Relaxed structures: PdSn with Ga on 2 of 12 Sn sites

The cell and atoms relaxed within their starting symmetry. The learned potential PET-MAD chose the sites of any additives.

The crystal (Ga2Pd12Sn10), relaxed in r2SCAN:
{"group": "P-1", "cell": {"a": 7.205, "b": 7.528, "c": 9.705, "alpha": 67.28, "beta": 70.34, "gamma": 75.03}, "sites": [["Ga", "2i", 0.43, 0.1976, 0.8779], ["Pd", "2i", 0.016, 0.213, 0.4791], ["Pd", "2i", 0.0446, 0.2094, 0.9755], ["Pd", "2i", 0.3094, 0.128, 0.6892], ["Pd", "2i", 0.3396, 0.1206, 0.1731], ["Pd", "2i", 0.3502, 0.5324, 0.661], ["Pd", "2i", 0.3676, 0.5546, 0.1392], ["Sn", "2i", 0.0338, 0.4072, 0.1736], ["Sn", "2i", 0.1024, 0.8709, 0.2092], ["Sn", "2i", 0.2457, 0.4636, 0.4507], ["Sn", "2i", 0.3177, 0.9227, 0.4888], ["Sn", "2i", 0.3348, 0.7441, 0.8456]]}
